Relaxed crystal structures

Au2TaF3 (R-3m), relaxed in r2SCAN:
{"group": "R-3m", "cell": {"a": 5.632, "c": 27.034}, "sites": [["Au", "3a", 0, 0, 0], ["Au", "9e", 0.5, 0, 0], ["Ta", "6c", 0, 0, 0.248], ["F", "18h", 0.1609, 0.8391, 0.8872]]}

Au2TaF3 (Cm), relaxed in r2SCAN:
{"group": "Cm", "cell": {"a": 9.22, "b": 5.32, "c": 9.329, "beta": 107.39}, "sites": [["Au", "2a", 0, 0, 0], ["Au", "2a", 0.4498, 0, 0.8335], ["Au", "4b", 0.2005, 0.2495, 0.8344], ["Ta", "2a", 0.4842, 0, 0.3902], ["Ta", "2a", 0.914, 0, 0.7127], ["F", "2a", 0.2836, 0, 0.2728], ["F", "2a", 0.6965, 0, 0.5265], ["F", "4b", 0.0369, 0.2469, 0.2786], ["F", "4b", 0.438, 0.2572, 0.5243]]}

Au2TaF3 (C2/m), relaxed in r2SCAN:
{"group": "C2/m", "cell": {"a": 9.103, "b": 4.045, "c": 27.488, "beta": 98.35}, "sites": [["F", "2a", 0, 0, 0], ["Ta", "2b", 0, 0.5, 0], ["F", "4i", 0.6982, 0, 0.0297], ["F", "4i", 0.4388, 0, 0.0621], ["F", "4i", 0.5701, 0, 0.1683], ["Ta", "4i", 0.0693, 0, 0.1674], ["F", "4i", 0.2658, 0, 0.1999], ["F", "4i", 0.871, 0, 0.1378], ["F", "4i", 1.0055, 0, 0.2295], ["F", "4i", 0.1352, 0, 0.1062], ["Au", "4i", 0.5757, 0, 0.3193], ["Au", "4i", 0.2745, 0, 0.3459], ["Au", "4i", -0.012, 0, 0.3808], ["Ta", "4i", 0.7099, 0, 0.4136], ["Au", "4i", 0.4262, 0, 0.4472], ["Au", "4i", 0.1472, 0, 0.4825]]}

Au2TaF3 (C2/m), relaxed in r2SCAN:
{"group": "C2/m", "cell": {"a": 9.125, "b": 4.049, "c": 51.915, "beta": 91.15}, "sites": [["Ta", "4i", 0.2549, 0, 0.044], ["Ta", "4i", 0.7648, 0, 0.1321], ["Ta", "4i", 0.272, 0, 0.2201], ["F", "4i", 0.7549, 0, 0.044], ["F", "4i", 0.4411, 0, 0.0596], ["F", "4i", 0.0686, 0, 0.0285], ["F", "4i", 0.17, 0, 0.0765], ["F", "4i", 0.3399, 0, 0.0116], ["F", "4i", 0.2648, 0, 0.1321], ["F", "4i", -0.0489, 0, 0.1477], ["F", "4i", 0.5784, 0, 0.1166], ["F", "4i", 0.6801, 0, 0.1646], ["F", "4i", 0.8498, 0, 0.0997], ["F", "4i", 0.7728, 0, 0.2203], ["F", "4i", 0.4575, 0, 0.2363], ["F", "4i", 0.0859, 0, 0.2044], ["F", "4i", 0.1868, 0, 0.2524], ["F", "4i", 0.3592, 0, 0.1878], ["Au", "4i", 0.9322, 0, 0.2971], ["Au", "4i", 0.6326, 0, 0.3101], ["Au", "4i", 0.3271, 0, 0.3291], ["Au", "4i", 1.0443, 0, 0.3493], ["Ta", "4i", 0.7445, 0, 0.3649], ["Au", "4i", 0.4465, 0, 0.3825], ["Au", "4i", 0.1548, 0, 0.4017], ["Au", "4i", 0.844, 0, 0.419], ["Au", "4i", 0.5502, 0, 0.4385], ["Ta", "4i", 0.2515, 0, 0.4551], ["Au", "4i", 0.9505, 0, 0.472], ["Au", "4i", 0.6567, 0, 0.491]]}

TaF5 (I4/m), no spin, relaxed in r2SCAN:
{"group": "I4/m", "cell": {"a": 6.467, "c": 4.043}, "sites": [["Ta", "2a", 0, 0, 0], ["F", "2b", 0, 0, 0.5], ["F", "8h", 0.2726, 0.0956, 0]]}

Au2TaF3 (C2/c), relaxed in r2SCAN:
{"group": "C2/c", "cell": {"a": 5.066, "b": 81.353, "c": 5.069, "beta": 111.82}, "sites": [["Au", "8f", 0.2488, 0.0962, 0.0012], ["Au", "8f", 0.25, 0.0088, 0.4999], ["Au", "8f", 0.25, 0.0453, 0.5], ["Au", "8f", 0.2496, 0.4199, 0.4996], ["Au", "8f", 0.2499, 0.4725, 0.0001], ["Ta", "4e", 0, 0.1807, 0.25], ["Ta", "4e", 0, 0.3567, 0.25], ["Ta", "4e", 0, 0.7688, 0.25], ["Ta", "8f", 0.25, 0.0626, 0.0001], ["F", "4c", 0.25, 0.25, 0], ["F", "8f", 0.2216, 0.1775, 0.031], ["F", "8f", 0.2223, 0.2341, 0.5306], ["F", "8f", 0.2222, 0.3546, 0.0277], ["F", "8f", 0.2381, 0.2162, 0.9927], ["F", "8f", 0.2387, 0.1957, 0.493], ["F", "8f", 0.2398, 0.3719, 0.4897], ["F", "8f", 0.2484, 0.3381, 0.498]]}

Au2TaF3 (P21/m), relaxed in r2SCAN:
{"group": "P2_1/m", "cell": {"a": 4.808, "b": 5.585, "c": 38.439, "beta": 86.16}, "sites": [["F", "2a", 0, 0, 0], ["Ta", "2e", 0.1598, 0.25, 0.0333], ["F", "4f", 0.2754, 0.0035, 0.0602], ["F", "2e", 0.4483, 0.25, -0.0017], ["F", "2e", 0.7917, 0.25, 0.0522], ["F", "4f", 1.1678, 0.0006, 0.1837], ["Ta", "2e", 0.3289, 0.25, 0.2168], ["F", "4f", 0.4476, 0.0038, 0.2437], ["F", "2e", 0.6182, 0.25, 0.1819], ["F", "2e", 0.9621, 0.25, 0.2365], ["Ta", "2e", 1.0085, 0.75, 0.1503], ["F", "4f", 0.8932, 0.5036, 0.1234], ["F", "2e", 0.7203, 0.75, 0.1854], ["F", "2e", 0.377, 0.75, 0.1316], ["Au", "4f", 0.6359, -0.0001, 0.3203], ["Au", "2e", 0.1388, 0.25, 0.3341], ["Au", "2e", 0.1369, 0.75, 0.3338], ["Ta", "4f", 0.8016, 0.0001, 0.3861], ["Au", "2e", 0.2957, 0.25, 0.4084], ["Au", "2e", 0.2956, 0.75, 0.4083], ["Au", "4f", 0.2599, 0, 0.481], ["Au", "2e", 0.7758, 0.25, 0.4508], ["Au", "2e", 0.7758, 0.75, 0.4508]]}

Au2TaF3 (P21/m), no spin, relaxed in r2SCAN:
{"group": "P2_1/m", "cell": {"a": 4.775, "b": 5.717, "c": 38.054, "beta": 80.32}, "sites": [["F", "2a", 0, 0, 0], ["Ta", "2e", 0.1311, 0.25, 0.0335], ["F", "4f", 0.2243, 0.0097, 0.0612], ["F", "2e", 0.4483, 0.25, -0.0026], ["F", "2e", 0.7442, 0.25, 0.0524], ["F", "4f", 0.9928, 0.001, 0.1854], ["Ta", "2e", 0.126, 0.25, 0.2189], ["F", "4f", 0.2208, 0.0091, 0.2463], ["F", "2e", 0.4434, 0.25, 0.1828], ["F", "2e", 0.7393, 0.25, 0.2384], ["Ta", "2e", 0.8626, 0.75, 0.1519], ["F", "4f", 0.7698, 0.51, 0.1241], ["F", "2e", 0.5456, 0.75, 0.188], ["F", "2e", 0.2497, 0.75, 0.1331], ["Au", "4f", 0.4873, 0, 0.3241], ["Au", "2e", -0.03, 0.25, 0.3368], ["Au", "2e", -0.0298, 0.75, 0.3366], ["Au", "4f", 0.8671, -0.0002, 0.4125], ["Au", "2e", 0.3975, 0.25, 0.3899], ["Au", "2e", 0.3977, 0.75, 0.3897], ["Ta", "4f", 0.3118, -0.001, 0.4539], ["Au", "2e", 0.7775, 0.25, 0.4795], ["Au", "2e", 0.7772, 0.75, 0.4797]]}

Au4TaF5 (P21/m), no spin, relaxed in r2SCAN:
{"group": "P2_1/m", "cell": {"a": 4.942, "b": 5.669, "c": 37.452, "beta": 87.56}, "sites": [["F", "2a", 0, 0, 0], ["Ta", "2e", 0.1604, 0.25, 0.0338], ["F", "4f", 0.2817, 0.0082, 0.0613], ["F", "2e", 0.4354, 0.25, -0.002], ["F", "2e", 0.8053, 0.25, 0.0528], ["F", "4f", 1.1978, 0.0009, 0.1867], ["Ta", "2e", 0.3604, 0.25, 0.2204], ["F", "4f", 0.4829, 0.0076, 0.2477], ["F", "2e", 0.6352, 0.25, 0.1846], ["F", "2e", 1.0064, 0.25, 0.2401], ["Ta", "2e", 1.0383, 0.75, 0.153], ["F", "4f", 0.9173, 0.5085, 0.1254], ["F", "2e", 0.7633, 0.75, 0.1887], ["F", "2e", 0.3938, 0.75, 0.1341], ["Au", "4f", 0.7222, 0, 0.3342], ["Au", "2e", 0.2218, 0.25, 0.3345], ["Au", "2e", 0.2217, 0.75, 0.3343], ["Au", "4f", 1.0321, -0.0001, 0.4015], ["Au", "2e", 0.5323, 0.25, 0.4015], ["Au", "2e", 0.5321, 0.75, 0.4014], ["Au", "4f", 0.3448, 0, 0.4671], ["Au", "2e", 0.8447, 0.25, 0.4672], ["Au", "2e", 0.8446, 0.75, 0.4672]]}

Au2TaF3 (P1), relaxed in r2SCAN:
{"group": "P1", "cell": {"a": 5.721, "b": 5.035, "c": 48.457, "alpha": 87.98, "beta": 90, "gamma": 124.65}, "sites": [["Au", "1a", 0, 0, 0.002], ["Au", "1a", 0.5009, 0, 0.002], ["Au", "1a", -0.0063, 0.4865, 0.0293], ["Au", "1a", 0.4935, 0.4861, 0.0293], ["Ta", "1a", -0.0137, -0.028, 0.0581], ["Ta", "1a", 0.4865, -0.028, 0.058], ["Au", "1a", -0.0211, 0.4571, 0.0879], ["Au", "1a", 0.4789, 0.4569, 0.0879], ["Au", "1a", -0.0286, -0.0581, 0.118], ["Au", "1a", 0.4714, -0.058, 0.118], ["Ta", "1a", -0.036, 0.4272, 0.1475], ["Ta", "1a", 0.464, 0.4272, 0.1475], ["Au", "1a", -0.0432, -0.0871, 0.176], ["Au", "1a", 0.4568, -0.0871, 0.176], ["Au", "1a", -0.0508, 0.3978, 0.2061], ["Au", "1a", 0.4493, 0.3979, 0.2061], ["Au", "1a", -0.0588, -0.118, 0.2379], ["Au", "1a", 0.4413, -0.1179, 0.2375], ["Au", "1a", -0.0662, 0.3671, 0.2676], ["Au", "1a", 0.4338, 0.3671, 0.2676], ["Au", "1a", -0.0741, -0.1487, 0.299], ["Au", "1a", 0.4261, -0.1483, 0.2982], ["Au", "1a", -0.0815, 0.3365, 0.3285], ["Au", "1a", 0.4185, 0.3365, 0.3285], ["Au", "1a", -0.0898, -0.1798, 0.3612], ["Au", "1a", 0.4109, -0.1785, 0.3586], ["Au", "1a", -0.0974, 0.305, 0.3914], ["Au", "1a", 0.4026, 0.3051, 0.3914], ["Ta", "1a", 0.397, -0.2061, 0.4136], ["Ta", "1a", 0.8815, 0.7631, 0.4749], ["F", "1a", 0.1491, -0.2227, 0.4455], ["F", "1a", 0.6287, -0.2214, 0.4455], ["F", "1a", 0.6604, 0.3237, 0.4674], ["F", "1a", 0.6436, 0.7554, 0.501], ["F", "1a", 0.1064, 0.2102, 0.4674], ["F", "1a", 1.1064, 0.7447, 0.501], ["F", "1a", 0.1026, 0.2049, 0.5918], ["F", "1a", 0.6018, 0.2043, 0.5918], ["Ta", "1a", 0.3444, 0.1889, 0.6232], ["Ta", "1a", 0.8601, 0.2203, 0.5604], ["F", "1a", 0.1018, 0.1802, 0.6485], ["F", "1a", 0.5744, 0.1722, 0.6485], ["F", "1a", 0.1042, 0.2311, 0.5351], ["F", "1a", 0.6287, 0.2347, 0.5351], ["F", "1a", 0.5707, 0.6391, 0.6186], ["F", "1a", 0.1203, 0.7433, 0.6186], ["F", "1a", 0.6348, 0.7706, 0.5653], ["F", "1a", 0.0829, 0.6651, 0.5653], ["F", "1a", 0.5655, 0.6304, 0.7403], ["F", "1a", 0.0653, 0.6303, 0.7403], ["Ta", "1a", 0.8076, 0.6147, 0.7717], ["Ta", "1a", 0.3233, 0.6461, 0.7089], ["F", "1a", 0.5651, 0.6061, 0.797], ["F", "1a", 0.0374, 0.5979, 0.797], ["F", "1a", 0.5665, 0.6552, 0.6836], ["F", "1a", 0.0927, 0.6623, 0.6836], ["F", "1a", 0.034, 0.0649, 0.767], ["F", "1a", 0.5836, 0.1691, 0.767], ["F", "1a", 0.0973, 0.1962, 0.7137], ["F", "1a", 0.5468, 0.0912, 0.7137], ["F", "1a", 0.0296, 0.0559, 0.8887], ["F", "1a", 0.528, 0.0566, 0.8887], ["Ta", "1a", 0.271, 0.0409, 0.9194], ["Ta", "1a", 0.7866, 0.0721, 0.857], ["F", "1a", 0.0282, 0.0276, 0.9457], ["F", "1a", 0.5005, 0.0278, 0.9457], ["F", "1a", 0.0303, 0.0809, 0.8318], ["F", "1a", 0.5553, 0.0884, 0.8318], ["F", "1a", 0.4969, 0.4927, 0.9162], ["F", "1a", 0.0468, 0.5923, 0.9162], ["F", "1a", 0.5609, 0.6228, 0.8625], ["F", "1a", 0.0098, 0.5159, 0.8625]]}

Au2TaF3 (P21/m), relaxed in r2SCAN:
{"group": "P2_1/m", "cell": {"a": 4.775, "b": 5.717, "c": 38.064, "beta": 80.35}, "sites": [["F", "2a", 0, 0, 0], ["Ta", "2e", 0.1313, 0.25, 0.0335], ["F", "4f", 0.2246, 0.0098, 0.0612], ["F", "2e", 0.4483, 0.25, -0.0026], ["F", "2e", 0.7445, 0.25, 0.0524], ["F", "4f", -0.0058, 0.001, 0.1854], ["Ta", "2e", 0.1275, 0.25, 0.2189], ["F", "4f", 0.2223, 0.0091, 0.2463], ["F", "2e", 0.4446, 0.25, 0.1828], ["F", "2e", 0.7408, 0.25, 0.2384], ["Ta", "2e", 0.8638, 0.75, 0.1519], ["F", "4f", 0.7709, 0.51, 0.1242], ["F", "2e", 0.5469, 0.75, 0.188], ["F", "2e", 0.2508, 0.75, 0.1331], ["Au", "4f", 0.4866, 0.0001, 0.3241], ["Au", "2e", 0.9694, 0.25, 0.3368], ["Au", "2e", 0.9696, 0.75, 0.3366], ["Au", "4f", 0.8667, -0.0003, 0.4125], ["Au", "2e", 0.3969, 0.25, 0.3899], ["Au", "2e", 0.3972, 0.75, 0.3897], ["Ta", "4f", 0.3116, -0.0014, 0.454], ["Au", "2e", 0.7775, 0.25, 0.4795], ["Au", "2e", 0.7771, 0.75, 0.4797]]}

Au2TaF3 (P1), relaxed in r2SCAN:
{"group": "P1", "cell": {"a": 5.697, "b": 5.029, "c": 52.432, "alpha": 92.2, "beta": 89.42, "gamma": 124.46}, "sites": [["Ta", "1a", 0, 0.5, 0.0286], ["F", "1a", 0.2686, 0.7981, 0.0064], ["F", "1a", -0.0419, 0.1787, 0.0064], ["F", "1a", 0.6892, 0.494, 0.0181], ["Au", "1a", -0.0164, 0.0424, 0.0594], ["Au", "1a", 0.4568, -0.0109, 0.0595], ["Au", "1a", -0.0483, 0.5285, 0.0846], ["Au", "1a", 0.465, 0.5308, 0.089], ["Au", "1a", -0.035, 0.0458, 0.1166], ["Au", "1a", 0.4639, 0.0437, 0.1166], ["Au", "1a", -0.0302, 0.5588, 0.1447], ["Au", "1a", 0.468, 0.5591, 0.1455], ["Au", "1a", -0.028, 0.0711, 0.1733], ["Au", "1a", 0.474, 0.075, 0.1733], ["Ta", "1a", -0.0221, 0.5862, 0.1994], ["Ta", "1a", 0.4764, 0.5863, 0.1997], ["Au", "1a", -0.0187, 0.0996, 0.2269], ["Au", "1a", 0.4817, 0.1004, 0.2269], ["Au", "1a", -0.014, 0.6138, 0.2545], ["Au", "1a", 0.4858, 0.6139, 0.2547], ["Ta", "1a", -0.0098, 0.1274, 0.282], ["Ta", "1a", 0.4904, 0.1278, 0.282], ["Au", "1a", -0.0057, 0.6408, 0.3082], ["Au", "1a", 0.4943, 0.6408, 0.3084], ["Au", "1a", -0.0015, 0.1547, 0.3361], ["Au", "1a", 0.4985, 0.1548, 0.3361], ["Au", "1a", 0.0032, 0.6693, 0.3652], ["Au", "1a", 0.5033, 0.6697, 0.3658], ["Au", "1a", 0.0076, 0.1832, 0.393], ["Au", "1a", 0.5077, 0.1834, 0.393], ["Au", "1a", 0.0124, 0.6973, 0.421], ["Au", "1a", 0.5124, 0.6986, 0.4235], ["Au", "1a", 0.0173, 0.2114, 0.4514], ["Au", "1a", 0.5184, 0.2137, 0.4514], ["Ta", "1a", 0.0226, 0.7229, 0.4719], ["F", "1a", 0.2669, 0.7371, 0.5013], ["F", "1a", 0.7895, 0.7382, 0.5014], ["Ta", "1a", 0.5318, 0.7514, 0.5288], ["F", "1a", 0.7507, 1.1898, 0.5216], ["F", "1a", 0.311, 0.3058, 0.5216], ["F", "1a", 0.2966, 0.7587, 0.5526], ["F", "1a", 0.7733, 0.7679, 0.5528], ["F", "1a", 0.2983, 0.3056, 0.6367], ["F", "1a", 0.7987, 0.3058, 0.6367], ["Ta", "1a", 0.5532, 0.3204, 0.666], ["Ta", "1a", 0.0439, 0.2912, 0.6078], ["F", "1a", 0.315, 0.3287, 0.6892], ["F", "1a", 0.7988, 0.3355, 0.6892], ["F", "1a", 0.2806, 0.2823, 0.5843], ["F", "1a", 0.7998, 0.2767, 0.5843], ["F", "1a", 0.7747, 0.7648, 0.6614], ["F", "1a", 0.3301, 0.8715, 0.6614], ["F", "1a", 0.8217, 0.8459, 0.612], ["F", "1a", 0.2676, 0.7408, 0.612], ["F", "1a", 0.352, 0.4402, 0.7985], ["F", "1a", 0.7967, 0.3334, 0.7985], ["Ta", "1a", 0.5751, 0.8891, 0.8032], ["Ta", "1a", 0.0659, 0.8599, 0.745], ["F", "1a", 0.337, 0.8974, 0.8264], ["F", "1a", 0.8206, 0.9042, 0.8264], ["F", "1a", 0.3034, 0.8526, 0.7215], ["F", "1a", 0.8209, 0.8438, 0.7215], ["F", "1a", 0.8207, 0.8744, 0.7739], ["F", "1a", 0.3203, -0.1254, 0.7739], ["F", "1a", 0.8441, 0.4144, 0.7491], ["F", "1a", 0.289, 1.3097, 0.7491], ["F", "1a", 0.3117, -0.1215, 0.8865], ["F", "1a", 0.867, -0.0168, 0.8865], ["Ta", "1a", 0.5968, 0.4579, 0.9405], ["Ta", "1a", 0.0879, 0.4287, 0.8823], ["F", "1a", 0.3743, 0.0086, 0.936], ["F", "1a", 0.8212, -0.0975, 0.936], ["F", "1a", 0.3254, 0.4214, 0.8588], ["F", "1a", 0.843, 0.4126, 0.8589], ["F", "1a", 0.8399, 0.4694, 0.9639], ["F", "1a", 0.3616, 0.4696, 0.9638], ["F", "1a", 0.8434, 0.4428, 0.9113], ["F", "1a", 0.3432, 0.4436, 0.9113]]}

Au2TaF3 (Pm), relaxed in r2SCAN:
{"group": "Pm", "cell": {"a": 4.783, "b": 5.723, "c": 44.942, "beta": 93.53}, "sites": [["Au", "2c", 0, 0.2499, 0], ["Au", "1a", 0.506, 0, 0.0108], ["Au", "1b", 0.5062, 0.5, 0.011], ["Au", "1a", 0.0307, 0, 0.0549], ["Au", "1b", 0.0305, 0.5, 0.0548], ["Au", "2c", 0.5415, 0.2502, 0.0738], ["Ta", "2c", 0.0617, 0.2512, 0.1084], ["Au", "1a", 0.574, 0, 0.1298], ["Au", "1b", 0.5741, 0.5, 0.1299], ["Au", "1a", 0.0936, 0, 0.1637], ["Au", "1b", 0.0937, 0.5, 0.1639], ["Ta", "2c", 0.606, 0.25, 0.1854], ["Au", "2c", 0.1255, 0.2492, 0.2194], ["Au", "1a", 0.6373, 0, 0.2398], ["Au", "1b", 0.637, 0.5, 0.2398], ["Au", "1a", 0.1604, 0, 0.2788], ["Au", "1b", 0.16, 0.5, 0.2781], ["Au", "2c", 0.6703, 0.2469, 0.2967], ["Au", "2c", 0.1911, 0.2549, 0.3372], ["Au", "1a", 0.6939, 0, 0.3629], ["Au", "1b", 0.703, 0.5, 0.3521], ["Ta", "1a", 0.204, 0, 0.3859], ["F", "2c", 0.2419, 0.249, 0.4189], ["Ta", "1b", 0.4294, 0.5, 0.4474], ["F", "2c", 0.576, 0.2568, 0.4701], ["F", "1b", 0.6882, 0.5, 0.418], ["F", "1b", 0.078, 0.5, 0.4633], ["F", "2c", 0.5802, 0.2498, 0.5743], ["Ta", "1b", 0.7723, 0.5, 0.6023], ["F", "2c", 0.916, 0.2599, 0.6254], ["F", "1b", 0.0223, 0.5, 0.572], ["F", "1b", 0.42, 0.5, 0.618], ["Ta", "1a", 0.3886, 0, 0.5463], ["F", "2c", 0.2447, 0.2398, 0.5231], ["F", "1a", 0.1369, 0, 0.5764], ["F", "1a", 0.74, 0, 0.5304], ["F", "2c", 0.9129, 0.2498, 0.7293], ["Ta", "1b", 0.105, 0.5, 0.7573], ["F", "2c", 0.2488, 0.2599, 0.7804], ["F", "1b", 0.3551, 0.5, 0.727], ["F", "1b", 0.7528, 0.5, 0.773], ["Ta", "1a", 0.7214, 0, 0.7013], ["F", "2c", 0.5777, 0.2398, 0.6781], ["F", "1a", 0.4697, 0, 0.7314], ["F", "1a", 0.0729, 0, 0.6854], ["F", "2c", 0.2432, 0.2508, 0.8842], ["Ta", "1b", 0.4371, 0.5, 0.9122], ["F", "2c", 0.5817, 0.2593, 0.9351], ["F", "1b", 0.6875, 0.5, 0.882], ["F", "1b", 0.0859, 0.5, 0.9284], ["Ta", "1a", 0.0525, 0, 0.8563], ["F", "2c", 0.909, 0.2395, 0.833], ["F", "1a", 0.8009, 0, 0.8864], ["F", "1a", 0.4045, 0, 0.8405]]}

Au2TaF3 (C2/c), no spin, relaxed in r2SCAN:
{"group": "C2/c", "cell": {"a": 5.07, "b": 81.93, "c": 5.071, "beta": 111.74}, "sites": [["Au", "8f", 0.2496, 0.0953, 0.4996], ["Au", "8f", 0.25, 0.0087, 1.0001], ["Au", "8f", 0.25, 0.045, 0], ["Au", "8f", 0.2499, 0.4206, 1.0001], ["Au", "8f", 0.25, 0.4728, 0.5], ["Ta", "4e", 0, 0.1813, 0.25], ["Ta", "4e", 0, 0.3558, 0.25], ["Ta", "4e", 0, 0.7686, 0.25], ["Ta", "8f", 0.2499, 0.0621, 0.4999], ["F", "4c", 0.25, 0.25, 0], ["F", "8f", 0.2216, 0.178, 0.0311], ["F", "8f", 0.2222, 0.2342, 0.5305], ["F", "8f", 0.222, 0.3538, 0.0279], ["F", "8f", 0.2378, 0.2165, 0.9923], ["F", "8f", 0.2386, 0.1961, 0.4931], ["F", "8f", 0.2379, 0.3712, 0.4877], ["F", "8f", 0.2493, 0.3375, 0.4989]]}

Au2TaF3 (C2/c), relaxed in r2SCAN:
{"group": "C2/c", "cell": {"a": 4.993, "b": 66.112, "c": 5.004, "beta": 111.86}, "sites": [["Au", "4e", 0, 0.1585, 0.25], ["Au", "4e", 0, 0.206, 0.25], ["Au", "4e", 0, 0.294, 0.25], ["Au", "4e", 0, 0.3412, 0.25], ["Au", "4e", 0, 0.6819, 0.25], ["Au", "4e", 0, 0.7282, 0.25], ["Au", "4e", 0, 0.7715, 0.25], ["Au", "4e", 0, 0.8178, 0.25], ["Ta", "4e", 0, 0.0314, 0.25], ["Ta", "4e", 0, 0.25, 0.25], ["Ta", "4e", 0, 0.422, 0.25], ["Ta", "4e", 0, 0.6398, 0.25], ["F", "8f", 0.2254, 0.0349, 0.0276], ["F", "8f", 0.2247, 0.4256, 0.0272], ["F", "8f", 0.2397, 0.3789, 0.9991], ["F", "8f", 0.2419, 0.0129, 0.4961], ["F", "8f", 0.243, 0.4036, 0.4955], ["F", "8f", 0.2498, 0.0547, 0.5]]}
